Relaxed structures from a DFT study of Se on Hf's site in free-standing monolayer 1T-HfSe2

They can include metastable forms and reference structures, such as a clean host or a free molecule. Learned potentials proposed many of the starting structures, and made any amorphous part.

A slab (Hf35Se73, charge +1, net moment 1 μB), relaxed in r2SCAN+rVV10:
108
Lattice="22.5286 0 0 -11.2643 19.5103 0 0 0 19" pbc="T T F"
Se 5.632 1.082 7.942
Se 9.384 1.078 7.938
Se 13.141 1.077 7.931
Se 16.899 1.08 7.926
Se 0.004 4.346 7.947
Se 3.754 4.332 7.937
Se 7.509 4.333 7.934
Se 11.262 4.333 7.924
Se 15.018 4.334 7.922
Se 18.779 4.331 7.925
Se -1.873 7.589 7.935
Se 1.878 7.589 7.939
Se 5.629 7.587 7.932
Se 9.386 7.587 7.924
Se 13.141 7.588 7.92
Se 16.901 7.589 7.923
Se -3.751 10.843 7.935
Se 0.001 10.841 7.939
Se 3.753 10.84 7.938
Se 7.507 10.841 7.932
Se 11.264 10.84 7.929
Se 15.022 10.845 7.93
Se -5.63 14.093 7.946
Se -1.877 14.092 7.944
Se 1.876 14.09 7.942
Se 5.63 14.089 7.941
Se 9.389 14.094 7.935
Se 13.141 14.095 7.937
Se -3.754 17.341 7.95
Se -0.001 17.338 7.943
Se 3.752 17.339 7.941
Se 7.5 17.333 7.947
Se 1.867 1.075 7.99
Se 20.667 1.073 7.98
Se -7.498 17.336 7.957
Se 11.266 17.356 7.989
Hf 7.512 0.001 9.504
Hf 11.265 0 9.495
Hf 15.019 0.001 9.492
Hf -1.879 3.267 9.512
Hf 1.881 3.272 9.523
Hf 5.631 3.252 9.502
Hf 9.387 3.252 9.487
Hf 13.143 3.252 9.48
Hf 16.899 3.251 9.484
Hf -3.754 6.5 9.483
Hf 0 6.506 9.497
Hf 3.756 6.503 9.493
Hf 7.511 6.502 9.485
Hf 11.266 6.503 9.479
Hf 15.02 6.503 9.475
Hf -5.631 9.753 9.486
Hf -1.878 9.755 9.495
Hf 1.877 9.755 9.498
Hf 5.633 9.754 9.491
Hf 9.389 9.754 9.484
Hf 13.142 9.755 9.481
Hf -7.508 13.004 9.496
Hf -3.754 13.006 9.502
Hf 0 13.006 9.5
Hf 3.754 13.005 9.5
Hf 7.51 13.004 9.493
Hf 11.264 13.008 9.497
Hf -9.371 16.241 9.524
Hf 9.367 16.243 9.52
Hf -5.629 16.258 9.508
Hf -1.877 16.257 9.507
Hf 1.875 16.258 9.502
Hf 5.626 16.256 9.499
Se -11.261 19.503 9.473
Hf -7.488 19.506 9.523
Hf 7.49 19.505 9.509
Se -0.001 2.157 11.028
Se 11.268 2.172 11.045
Se 15.017 2.171 11.042
Se 9.391 5.422 11.043
Se 13.143 5.421 11.037
Se 16.894 5.422 11.038
Se -3.759 8.668 11.045
Se 7.514 8.669 11.045
Se 11.266 8.668 11.04
Se 15.018 8.667 11.038
Se 9.386 11.916 11.048
Se 13.143 11.914 11.048
Se -9.401 18.434 11.031
Se 9.396 18.433 11.025
Se 3.77 2.178 11.069
Se 7.517 2.171 11.054
Se 18.757 2.177 11.055
Se -1.881 5.434 11.063
Se 1.879 5.437 11.071
Se 5.637 5.425 11.05
Se 0 8.677 11.055
Se 3.759 8.672 11.052
Se -5.634 11.915 11.052
Se -1.876 11.92 11.057
Se 1.877 11.921 11.058
Se 5.635 11.918 11.052
Se -7.497 15.163 11.076
Se -3.747 15.168 11.065
Se 0.002 15.172 11.062
Se 3.749 15.17 11.059
Se 7.495 15.163 11.071
Se 11.263 15.155 11.066
Se -5.619 18.42 11.08
Se -1.873 18.429 11.059
Se 1.878 18.43 11.053
Se 5.619 18.421 11.067

A slab (Hf35Se73), relaxed in HSE06:
108
Lattice="22.623 0 0 -11.3115 19.5921 0 0 0 19" pbc="T T F"
Se 5.65 1.089 7.931
Se 9.424 1.085 7.932
Se 13.199 1.086 7.935
Se 16.972 1.09 7.937
Se 3.767 4.348 7.933
Se 18.855 4.348 7.939
Se 7.541 4.352 7.932
Se 11.312 4.352 7.929
Se 15.083 4.353 7.936
Se -1.885 7.618 7.943
Se 1.884 7.618 7.94
Se 5.651 7.618 7.931
Se 9.426 7.619 7.926
Se 13.198 7.618 7.929
Se 16.972 7.618 7.936
Se -3.769 10.885 7.936
Se -0.001 10.884 7.936
Se 3.768 10.885 7.934
Se 7.54 10.888 7.93
Se 11.312 10.885 7.931
Se 15.084 10.888 7.932
Se -5.655 14.15 7.937
Se -1.885 14.15 7.935
Se 1.884 14.15 7.935
Se 5.655 14.151 7.938
Se 9.43 14.156 7.931
Se 13.193 14.155 7.93
Se -7.531 17.409 7.946
Se -3.77 17.415 7.937
Se 0 17.414 7.935
Se 3.77 17.416 7.941
Se 7.531 17.41 7.949
Se 1.853 1.07 8
Se 20.767 1.072 8.002
Se -0.001 4.365 7.951
Se 11.311 17.454 8.001
Hf 7.542 0 9.492
Hf 11.312 0 9.491
Hf 15.082 0.001 9.498
Hf -1.89 3.282 9.52
Hf 1.888 3.285 9.517
Hf 5.652 3.264 9.496
Hf 9.425 3.267 9.486
Hf 13.196 3.266 9.49
Hf 16.968 3.266 9.502
Hf -3.771 6.53 9.498
Hf 0 6.534 9.501
Hf 3.771 6.531 9.493
Hf 7.542 6.529 9.485
Hf 11.312 6.53 9.484
Hf 15.081 6.53 9.49
Hf -5.655 9.795 9.491
Hf -1.885 9.797 9.497
Hf 1.884 9.797 9.494
Hf 5.656 9.796 9.487
Hf 9.427 9.794 9.484
Hf 13.196 9.796 9.486
Hf -7.54 13.06 9.491
Hf -3.769 13.062 9.493
Hf 0 13.061 9.493
Hf 3.769 13.062 9.493
Hf 7.541 13.06 9.489
Hf 11.31 13.062 9.495
Hf -9.412 16.309 9.512
Hf -5.653 16.326 9.494
Hf -1.885 16.325 9.493
Hf 1.884 16.326 9.495
Hf 5.652 16.326 9.497
Hf 9.409 16.312 9.516
Se -11.308 19.586 9.482
Hf -7.521 19.588 9.511
Hf 7.522 19.589 9.516
Se 0.002 2.148 11.017
Se 7.545 2.176 11.047
Se 11.31 2.178 11.046
Se 5.658 5.446 11.047
Se 9.427 5.443 11.043
Se 13.194 5.443 11.046
Se 3.773 8.708 11.049
Se 7.543 8.707 11.042
Se 11.311 8.706 11.043
Se 15.08 8.708 11.046
Se -5.658 11.972 11.049
Se 5.657 11.971 11.047
Se 9.424 11.969 11.045
Se 13.199 11.97 11.046
Se -9.454 18.519 11.011
Se -1.885 18.505 11.049
Se 9.452 18.517 11.015
Se 3.787 2.184 11.063
Se 15.077 2.177 11.052
Se 18.837 2.185 11.068
Se 16.964 5.446 11.053
Se -1.884 5.454 11.074
Se 1.886 5.454 11.071
Se -3.773 8.709 11.053
Se 0.001 8.716 11.056
Se -1.885 11.974 11.052
Se 1.885 11.973 11.052
Se -7.53 15.233 11.067
Se -3.765 15.235 11.052
Se -0.001 15.238 11.052
Se 3.764 15.234 11.053
Se 7.53 15.231 11.069
Se 11.312 15.22 11.061
Se -5.647 18.497 11.067
Se 1.883 18.505 11.052
Se 5.646 18.496 11.071

A slab (Hf35Se73, charge -1, net moment 1 μB), relaxed in r2SCAN+rVV10:
108
Lattice="22.5286 0 0 -11.2643 19.5103 0 0 0 19" pbc="T T F"
Se 2.084 1.201 7.702
Se 5.754 1.116 7.889
Se -0.051 4.355 7.925
Se 3.845 4.424 7.888
Se -7.516 17.288 7.926
Se 9.429 1.087 8.014
Se 11.295 4.35 8.044
Se 18.726 4.346 8.034
Se 7.571 4.37 7.974
Se -1.903 7.591 8.034
Se 1.874 7.609 7.996
Se 5.657 7.62 8.013
Se 9.415 7.605 8.043
Se -0.011 10.84 8.047
Se 3.752 10.85 8.049
Se 13.129 14.043 8.032
Se -5.64 14.066 8.034
Se -1.881 14.079 8.047
Se -3.737 17.327 7.997
Se 0.009 17.334 8.049
Se 20.621 1.034 8.122
Se 13.149 1.083 8.065
Se 16.88 1.07 8.085
Se 15.021 4.339 8.073
Se 13.155 7.594 8.072
Se 16.895 7.589 8.076
Se -3.763 10.833 8.061
Se 7.513 10.845 8.063
Se 11.269 10.839 8.071
Se 15.021 10.835 8.075
Se 1.872 14.087 8.069
Se 5.619 14.093 8.084
Se 9.368 14.082 8.083
Se 3.75 17.329 8.085
Se 7.475 17.323 8.097
Se 11.209 17.341 8.121
Hf 3.766 0.066 9.292
Hf 1.942 3.227 9.288
Hf 20.624 3.203 9.504
Hf 5.667 3.271 9.474
Hf 0.007 6.469 9.542
Hf 3.754 6.507 9.538
Hf -5.659 16.28 9.542
Hf 13.086 16.261 9.504
Hf -3.752 19.506 9.538
Hf 13.148 3.246 9.618
Hf 16.896 3.231 9.631
Hf 9.403 3.25 9.566
Hf -3.74 6.485 9.623
Hf 7.518 6.517 9.565
Hf 11.273 6.508 9.615
Hf 15.028 6.502 9.632
Hf -1.877 9.743 9.609
Hf 1.872 9.745 9.59
Hf -5.633 9.755 9.628
Hf 5.634 9.763 9.598
Hf 9.387 9.764 9.616
Hf 13.144 9.765 9.631
Hf -7.519 13.029 9.622
Hf -3.765 13.012 9.609
Hf -0.006 13.002 9.614
Hf 3.751 13 9.63
Hf 7.511 13.025 9.633
Hf 11.246 13.019 9.628
Hf -1.889 16.257 9.59
Hf 1.87 16.257 9.631
Hf 0.007 19.506 9.6
Hf 3.77 19.5 9.634
Hf 5.624 16.253 9.668
Hf 9.372 16.285 9.673
Hf 7.522 19.484 9.676
Se 0.117 0.072 9.861
Se 3.752 2.166 10.943
Se 1.899 5.349 11.023
Se -5.681 18.478 11.025
Se 0.099 2.235 11.059
Se 7.491 2.179 11.083
Se -1.838 5.386 11.123
Se 5.633 5.397 11.082
Se 9.378 5.414 11.137
Se 0.007 8.636 11.131
Se 3.75 8.645 11.131
Se -7.518 15.223 11.124
Se -3.781 15.196 11.132
Se -1.902 18.433 11.132
Se -9.281 18.478 11.057
Se 11.249 2.17 11.156
Se 15.011 2.168 11.19
Se 18.793 2.196 11.176
Se 13.138 5.418 11.179
Se 16.904 5.417 11.183
Se -3.746 8.662 11.175
Se 7.506 8.656 11.155
Se 11.261 8.669 11.178
Se 15.021 8.672 11.19
Se -5.635 11.933 11.174
Se -1.888 11.916 11.164
Se 1.861 11.9 11.167
Se 5.616 11.899 11.178
Se 9.385 11.915 11.188
Se 13.144 11.93 11.181
Se 7.469 15.131 11.221
Se -0.027 15.17 11.167
Se 3.721 15.154 11.198
Se 11.299 15.177 11.174
Se 1.849 18.423 11.18
Se 5.574 18.41 11.223
Se 9.195 18.314 11.298

A slab (Hf35Se73, charge -1, net moment 1 μB), relaxed in r2SCAN+rVV10:
108
Lattice="22.5286 0 0 -11.2643 19.5103 0 0 0 19" pbc="T T F"
Se 11.261 17.112 7.708
Se 9.377 1.08 7.808
Se 13.155 1.079 7.813
Se 7.475 4.322 7.844
Se 11.265 4.32 7.811
Se 15.055 4.32 7.847
Se 5.611 7.576 7.85
Se 9.375 7.566 7.81
Se 13.153 7.564 7.808
Se 16.917 7.573 7.847
Se -3.743 10.832 7.834
Se 3.744 10.834 7.841
Se 7.496 10.821 7.815
Se 11.263 10.805 7.79
Se 15.032 10.819 7.808
Se 9.368 14.037 7.785
Se 13.156 14.036 7.778
Se -5.627 14.084 7.808
Se -1.876 14.088 7.821
Se 1.88 14.088 7.826
Se 5.627 14.086 7.819
Se -3.76 17.342 7.812
Se 0.002 17.339 7.809
Se 3.763 17.342 7.822
Se -7.498 17.366 7.821
Se 7.496 17.367 7.833
Se 5.581 1.096 7.861
Se 16.948 1.093 7.87
Se 1.893 1.208 7.914
Se 20.634 1.206 7.922
Se -1.857 7.58 7.901
Se 1.857 7.581 7.902
Se 0.001 10.834 7.856
Se 0 4.33 8.045
Se 3.68 4.319 7.958
Se 18.847 4.318 7.96
Se 0.004 0.158 9.088
Hf 11.263 12.999 9.331
Hf 9.414 16.261 9.344
Hf 13.114 16.259 9.334
Hf 7.486 0.003 9.362
Hf 11.265 -0.001 9.363
Hf 15.044 0.003 9.372
Hf 5.597 3.238 9.436
Hf 9.375 3.245 9.366
Hf 13.152 3.244 9.369
Hf 16.929 3.239 9.441
Hf 3.761 6.504 9.442
Hf 7.504 6.493 9.384
Hf 11.264 6.495 9.357
Hf 15.024 6.493 9.383
Hf 18.768 6.503 9.442
Hf 9.384 9.748 9.354
Hf 13.144 9.749 9.351
Hf -1.888 9.771 9.423
Hf 1.888 9.771 9.426
Hf 5.64 9.761 9.392
Hf 16.889 9.76 9.386
Hf -3.763 13.011 9.38
Hf 0 13.017 9.384
Hf 3.764 13.011 9.389
Hf 7.527 13.017 9.373
Hf 15.002 13.017 9.363
Hf -5.65 16.248 9.367
Hf 5.65 16.248 9.38
Hf -1.883 16.266 9.368
Hf 1.883 16.266 9.374
Hf 0 6.55 9.509
Hf -7.539 19.458 9.489
Hf 7.541 19.459 9.501
Hf -1.822 3.298 9.702
Hf 1.82 3.299 9.701
Se 7.527 2.152 10.945
Se 11.263 2.163 10.919
Se 9.395 5.409 10.926
Se 13.134 5.411 10.926
Se 7.523 8.668 10.934
Se 11.265 8.659 10.91
Se 15.007 8.67 10.93
Se -5.636 11.924 10.928
Se 5.636 11.923 10.937
Se 9.398 11.905 10.913
Se 13.135 11.905 10.908
Se 11.268 15.13 10.91
Se -7.509 15.151 10.917
Se -3.753 15.178 10.927
Se -0.002 15.189 10.93
Se 3.751 15.178 10.937
Se 7.511 15.151 10.928
Se -9.413 18.382 10.871
Se -1.876 18.43 10.916
Se 1.872 18.431 10.922
Se 9.417 18.384 10.877
Se 15.001 2.154 10.951
Se 5.655 5.427 10.98
Se 16.873 5.429 10.982
Se -3.774 8.708 10.97
Se -0.001 8.74 11.014
Se 3.773 8.705 10.973
Se -1.88 11.953 10.953
Se 1.877 11.952 10.957
Se -5.596 18.394 10.958
Se 5.595 18.395 10.97
Se 3.798 2.135 11.056
Se 18.731 2.138 11.063
Se -1.912 5.546 11.095
Se 1.911 5.544 11.094
Se 0 2.411 11.292

A slab (Hf35Se73, charge -1, net moment 1 μB), relaxed in r2SCAN+rVV10:
108
Lattice="22.5286 0 0 -11.2643 19.5103 0 0 0 19" pbc="T T F"
Se 9.378 1.082 7.924
Se 13.146 1.084 7.922
Se 2.079 1.192 7.87
Se 20.443 1.206 7.866
Se 7.491 4.324 7.937
Se 11.263 4.332 7.919
Se 15.035 4.326 7.936
Se -1.873 7.579 7.932
Se 1.871 7.578 7.93
Se 5.627 7.58 7.919
Se 9.383 7.589 7.918
Se 13.144 7.589 7.919
Se 16.899 7.583 7.923
Se -3.756 10.84 7.914
Se -0.001 10.835 7.911
Se 3.754 10.839 7.908
Se 7.513 10.845 7.918
Se 15.016 10.846 7.924
Se 11.265 10.86 7.936
Se -5.637 14.101 7.938
Se -1.883 14.093 7.915
Se 1.88 14.093 7.91
Se 5.637 14.1 7.928
Se 11.273 17.111 7.869
Se -3.766 17.341 7.938
Se -0.002 17.343 7.913
Se 3.764 17.343 7.93
Se 5.594 1.066 7.985
Se 16.929 1.07 7.977
Se 0 4.318 8.009
Se 3.722 4.309 7.98
Se 18.802 4.315 7.978
Se 9.394 14.13 7.978
Se 13.139 14.132 7.984
Se -7.523 17.35 8.019
Se 7.525 17.351 8.006
Se 0.003 -0.002 8.552
Hf 7.494 0.009 9.49
Hf 11.265 0.002 9.476
Hf 15.035 0.01 9.485
Hf 5.6 3.232 9.512
Hf 16.923 3.236 9.508
Hf 9.377 3.25 9.476
Hf 13.148 3.25 9.475
Hf -0.001 6.514 9.505
Hf 3.755 6.486 9.483
Hf 7.503 6.496 9.474
Hf 11.264 6.503 9.467
Hf 15.023 6.498 9.475
Hf 18.773 6.485 9.487
Hf -1.883 9.754 9.474
Hf 1.883 9.754 9.471
Hf 5.634 9.754 9.47
Hf 9.389 9.762 9.473
Hf 13.138 9.763 9.476
Hf 16.894 9.753 9.476
Hf -3.759 13.002 9.478
Hf 0 13.007 9.458
Hf 3.759 13.004 9.47
Hf 7.525 13.016 9.482
Hf 11.264 13.04 9.51
Hf 15.003 13.015 9.491
Hf -5.622 16.253 9.515
Hf -1.875 16.264 9.477
Hf 1.876 16.265 9.473
Hf 5.624 16.256 9.503
Hf -1.817 3.252 9.659
Hf 1.812 3.254 9.662
Hf -9.353 16.311 9.672
Hf 9.354 16.313 9.659
Hf -7.54 19.452 9.672
Hf 7.54 19.459 9.656
Se 11.264 2.169 11.03
Se 15.005 2.168 11.049
Se 5.638 5.432 11.049
Se 9.388 5.422 11.029
Se 13.138 5.421 11.029
Se 16.888 5.43 11.05
Se -3.758 8.684 11.03
Se 0.001 8.697 11.041
Se 3.759 8.684 11.026
Se 7.509 8.672 11.026
Se 11.262 8.668 11.029
Se 15.017 8.671 11.03
Se -5.623 11.912 11.033
Se -1.87 11.925 11.025
Se 1.873 11.926 11.022
Se 5.623 11.914 11.025
Se 9.379 11.912 11.048
Se -3.729 15.16 11.048
Se 0.002 15.167 11.025
Se 3.733 15.161 11.039
Se -1.863 18.423 11.032
Se 1.865 18.423 11.029
Se -0.002 2.181 11.092
Se 3.775 2.182 11.134
Se 7.522 2.169 11.052
Se 18.75 2.18 11.13
Se -1.888 5.488 11.092
Se 1.887 5.488 11.092
Se 13.146 11.91 11.052
Se -7.455 15.129 11.101
Se 7.455 15.132 11.09
Se 11.261 15.149 11.133
Se -9.372 18.417 11.106
Se -5.566 18.401 11.101
Se 5.568 18.401 11.09
Se 9.375 18.42 11.089

A slab (Hf35Se73, charge -1, net moment 1 μB), relaxed in r2SCAN+rVV10:
108
Lattice="22.5286 0 0 -11.2643 19.5103 0 0 0 19" pbc="T T F"
Se 5.633 1.085 7.92
Se 9.39 1.081 7.93
Se 13.146 1.082 7.935
Se 16.898 1.083 7.938
Se -0.002 4.349 7.94
Se 3.755 4.333 7.918
Se 7.515 4.338 7.926
Se 11.268 4.337 7.923
Se 15.019 4.336 7.936
Se 18.772 4.332 7.926
Se -1.877 7.589 7.932
Se 1.876 7.591 7.926
Se 5.633 7.592 7.926
Se 9.39 7.591 7.923
Se 13.145 7.589 7.931
Se 16.897 7.588 7.923
Se -3.752 10.841 7.931
Se 0 10.842 7.923
Se 3.756 10.845 7.935
Se 7.512 10.845 7.932
Se 11.265 10.84 7.939
Se 15.019 10.842 7.924
Se -5.631 14.089 7.937
Se -1.876 14.09 7.926
Se 1.881 14.093 7.94
Se 5.633 14.092 7.946
Se 9.39 14.095 7.942
Se 13.137 14.09 7.931
Se -7.499 17.331 7.944
Se -3.751 17.34 7.93
Se 0.005 17.341 7.938
Se 3.755 17.343 7.945
Se 1.86 1.073 7.979
Se 20.66 1.076 7.986
Se 7.498 17.334 7.96
Se 11.262 17.354 7.992
Hf 7.516 -0.002 9.487
Hf 11.265 0 9.492
Hf 15.014 0.003 9.503
Hf -1.886 3.277 9.512
Hf 1.882 3.278 9.503
Hf 5.633 3.254 9.486
Hf 9.39 3.256 9.484
Hf 13.14 3.257 9.492
Hf 16.894 3.258 9.497
Hf -3.758 6.51 9.487
Hf -0.002 6.512 9.487
Hf 3.756 6.51 9.48
Hf 7.515 6.505 9.482
Hf 11.267 6.505 9.486
Hf 15.018 6.507 9.489
Hf -5.631 9.753 9.487
Hf -1.88 9.758 9.487
Hf 1.873 9.76 9.486
Hf 5.632 9.754 9.489
Hf 9.392 9.75 9.492
Hf 13.143 9.754 9.49
Hf -7.504 12.996 9.493
Hf -3.753 13.004 9.489
Hf -0.002 13.004 9.491
Hf 3.749 13.003 9.497
Hf 7.509 12.998 9.5
Hf 11.265 13.003 9.504
Hf -9.366 16.229 9.516
Hf 9.363 16.236 9.527
Hf -5.626 16.254 9.49
Hf -1.875 16.252 9.491
Hf 1.871 16.254 9.499
Hf 5.622 16.254 9.505
Hf -7.482 19.505 9.499
Hf 7.482 19.508 9.518
Se 11.266 19.502 9.471
Se 0.002 2.159 11.015
Se 3.77 2.176 11.046
Se 7.512 2.168 11.042
Se 11.26 2.17 11.044
Se 5.632 5.422 11.039
Se 9.384 5.419 11.04
Se 16.894 5.424 11.045
Se -0.001 8.677 11.044
Se 3.754 8.668 11.046
Se 7.508 8.665 11.042
Se 15.018 8.669 11.044
Se -1.88 11.92 11.046
Se 13.145 11.916 11.05
Se -3.75 15.169 11.047
Se -9.397 18.434 11.014
Se -1.88 18.427 11.049
Se 9.402 18.436 11.023
Se 15.014 2.171 11.056
Se 18.758 2.179 11.061
Se -1.877 5.437 11.065
Se 1.879 5.433 11.056
Se 13.14 5.422 11.052
Se -3.757 8.672 11.051
Se 11.265 8.668 11.054
Se -5.631 11.919 11.054
Se 1.873 11.919 11.055
Se 5.63 11.915 11.053
Se 9.385 11.916 11.058
Se -7.493 15.166 11.071
Se -0.004 15.17 11.058
Se 3.744 15.167 11.059
Se 7.495 15.164 11.082
Se 11.267 15.154 11.066
Se -5.623 18.421 11.059
Se 1.871 18.428 11.054
Se 5.62 18.421 11.078

A slab (Hf35Se73, charge -1, net moment 1 μB), relaxed in HSE06:
108
Lattice="22.623 0 0 -11.3115 19.5921 0 0 0 19" pbc="T T F"
Se 9.415 1.083 7.904
Se 13.203 1.085 7.899
Se 2.075 1.176 7.879
Se 20.539 1.202 7.871
Se 7.518 4.337 7.912
Se 11.31 4.348 7.89
Se 15.102 4.342 7.911
Se -1.879 7.609 7.91
Se 1.877 7.607 7.906
Se 5.649 7.611 7.89
Se 9.422 7.622 7.885
Se 13.201 7.623 7.888
Se 16.973 7.615 7.897
Se -3.771 10.887 7.891
Se -0.001 10.881 7.886
Se 3.77 10.885 7.881
Se 7.544 10.895 7.89
Se 11.314 10.914 7.911
Se 15.081 10.897 7.901
Se -5.66 14.165 7.925
Se -1.891 14.154 7.895
Se 1.888 14.154 7.888
Se 5.662 14.164 7.908
Se 11.33 17.208 7.88
Se -3.784 17.412 7.927
Se -0.002 17.415 7.893
Se 3.782 17.415 7.913
Se 5.609 1.062 7.979
Se 17.005 1.07 7.964
Se 0.001 4.334 7.997
Se 3.731 4.318 7.964
Se 18.887 4.329 7.963
Se 9.437 14.202 7.965
Se 13.196 14.205 7.979
Se -7.552 17.422 8.024
Se 7.558 17.424 7.999
Se -11.306 19.588 8.548
Hf 9.416 3.264 9.45
Hf 13.204 3.264 9.448
Hf 7.535 6.522 9.442
Hf 11.311 6.531 9.433
Hf 15.087 6.525 9.446
Hf 1.892 9.794 9.445
Hf 5.659 9.795 9.442
Hf 9.43 9.805 9.442
Hf 13.193 9.805 9.448
Hf 0.001 13.061 9.435
Hf 3.776 13.057 9.446
Hf 7.526 0.009 9.477
Hf 11.313 0.003 9.456
Hf 15.099 0.011 9.468
Hf 5.621 3.244 9.496
Hf 16.998 3.248 9.49
Hf -0.001 6.542 9.489
Hf 3.77 6.51 9.458
Hf 18.852 6.511 9.465
Hf -1.891 9.794 9.45
Hf 16.965 9.794 9.453
Hf -3.773 13.055 9.46
Hf 7.559 13.072 9.459
Hf 11.313 13.101 9.496
Hf 15.067 13.07 9.475
Hf -5.641 16.319 9.513
Hf -1.881 16.332 9.462
Hf 1.884 16.333 9.453
Hf 5.646 16.323 9.491
Hf -1.822 3.267 9.651
Hf 1.815 3.268 9.656
Hf -9.384 16.382 9.683
Hf 9.389 16.386 9.658
Hf -7.569 19.527 9.682
Hf 7.572 19.537 9.653
Se 7.558 2.182 11.034
Se 11.312 2.181 11.006
Se 15.065 2.18 11.029
Se 9.429 5.447 10.999
Se 13.191 5.446 11
Se 5.664 5.459 11.025
Se 16.957 5.456 11.027
Se -3.774 8.721 11.008
Se 0.003 8.737 11.019
Se 3.777 8.721 11
Se 7.542 8.707 10.996
Se 11.309 8.703 10.998
Se 15.079 8.706 11.003
Se -5.644 11.958 11.015
Se -1.875 11.973 11.005
Se 1.883 11.974 10.998
Se 5.647 11.961 11.001
Se 9.417 11.958 11.025
Se 13.202 11.956 11.033
Se -3.737 15.219 11.037
Se 0.005 15.228 11.007
Se 3.746 15.221 11.022
Se -1.867 18.501 11.017
Se 1.872 18.5 11.011
Se -0.002 2.205 11.091
Se 3.794 2.197 11.129
Se 18.825 2.194 11.122
Se -1.898 5.518 11.077
Se 1.898 5.519 11.076
Se -7.477 15.182 11.1
Se 7.482 15.189 11.078
Se 11.306 15.208 11.129
Se -9.391 18.483 11.127
Se -5.576 18.476 11.101
Se 5.584 18.477 11.08
Se 9.401 18.491 11.093

A slab (Hf35Se73, charge -2), relaxed in r2SCAN+rVV10:
108
Lattice="22.5286 0 0 -11.2643 19.5103 0 0 0 19" pbc="T T F"
Se 2.201 1.268 7.813
Se 20.319 1.271 7.823
Se 11.262 16.966 7.825
Se 11.263 19.508 7.931
Se 5.65 1.086 8.039
Se 9.396 1.09 8.048
Se -0.003 4.344 8.034
Se 3.765 4.353 8.043
Se -1.882 7.591 8.046
Se 1.879 7.593 8.044
Se -3.759 10.835 8.049
Se 0 10.836 8.048
Se -5.632 14.083 8.042
Se -1.878 14.089 8.043
Se -7.506 17.335 8.032
Se -3.75 17.34 8.035
Se 0.003 17.344 8.045
Se 7.502 17.337 8.045
Se 13.137 1.09 8.057
Se 16.875 1.086 8.055
Se 7.517 4.343 8.057
Se 11.266 4.341 8.067
Se 15.012 4.341 8.066
Se 18.759 4.352 8.052
Se 5.641 7.594 8.058
Se 9.39 7.59 8.072
Se 13.139 7.588 8.074
Se 16.886 7.59 8.061
Se 3.759 10.839 8.055
Se 7.511 10.832 8.067
Se 11.263 10.832 8.072
Se 15.015 10.829 8.061
Se 1.882 14.09 8.051
Se 5.631 14.086 8.056
Se 9.378 14.072 8.061
Se 13.146 14.072 8.055
Se 3.753 17.342 8.051
Hf 7.478 0.009 9.589
Hf 11.264 0.002 9.61
Hf 15.051 0.009 9.607
Hf 1.804 3.202 9.649
Hf 5.593 3.229 9.585
Hf 9.375 3.247 9.609
Hf 13.151 3.246 9.616
Hf 16.933 3.23 9.6
Hf 0 6.486 9.597
Hf 3.747 6.47 9.599
Hf 7.499 6.496 9.615
Hf 11.264 6.503 9.626
Hf 15.028 6.496 9.621
Hf 18.781 6.471 9.605
Hf -1.883 9.746 9.607
Hf 1.882 9.746 9.609
Hf 5.634 9.754 9.623
Hf 9.388 9.767 9.625
Hf 13.14 9.768 9.623
Hf 16.894 9.753 9.618
Hf -3.766 13.007 9.603
Hf 0 13.007 9.596
Hf 3.765 13.007 9.614
Hf 7.533 13.03 9.615
Hf 14.995 13.03 9.604
Hf 11.264 13.051 9.605
Hf -5.647 16.267 9.59
Hf -1.883 16.268 9.599
Hf 1.882 16.268 9.608
Hf 5.646 16.267 9.608
Hf -7.588 19.471 9.648
Hf -1.807 3.202 9.654
Hf -9.392 16.345 9.658
Hf 9.392 16.346 9.664
Hf 7.587 19.473 9.66
Se 0.001 2.122 11.063
Se -5.617 18.419 11.148
Se -9.422 18.45 11.068
Se 9.427 18.452 11.072
Se 3.759 2.169 11.171
Se 7.504 2.165 11.158
Se 11.261 2.166 11.17
Se 15.02 2.168 11.172
Se 18.771 2.171 11.183
Se -1.876 5.434 11.159
Se 1.877 5.432 11.154
Se 5.629 5.413 11.164
Se 9.383 5.415 11.176
Se 13.142 5.417 11.18
Se 16.898 5.416 11.173
Se -3.754 8.674 11.161
Se -0.001 8.671 11.158
Se 3.752 8.67 11.162
Se 7.508 8.668 11.179
Se 11.264 8.671 11.184
Se 15.02 8.671 11.179
Se -5.629 11.924 11.16
Se -1.876 11.925 11.155
Se 1.871 11.924 11.159
Se 5.628 11.921 11.169
Se 9.389 11.926 11.18
Se 13.142 11.927 11.175
Se -7.492 15.169 11.157
Se -3.754 15.176 11.151
Se -0.004 15.172 11.153
Se 3.75 15.175 11.164
Se 7.496 15.169 11.17
Se 11.267 15.173 11.187
Se -1.879 18.426 11.15
Se 1.871 18.426 11.16
Se 5.617 18.42 11.166
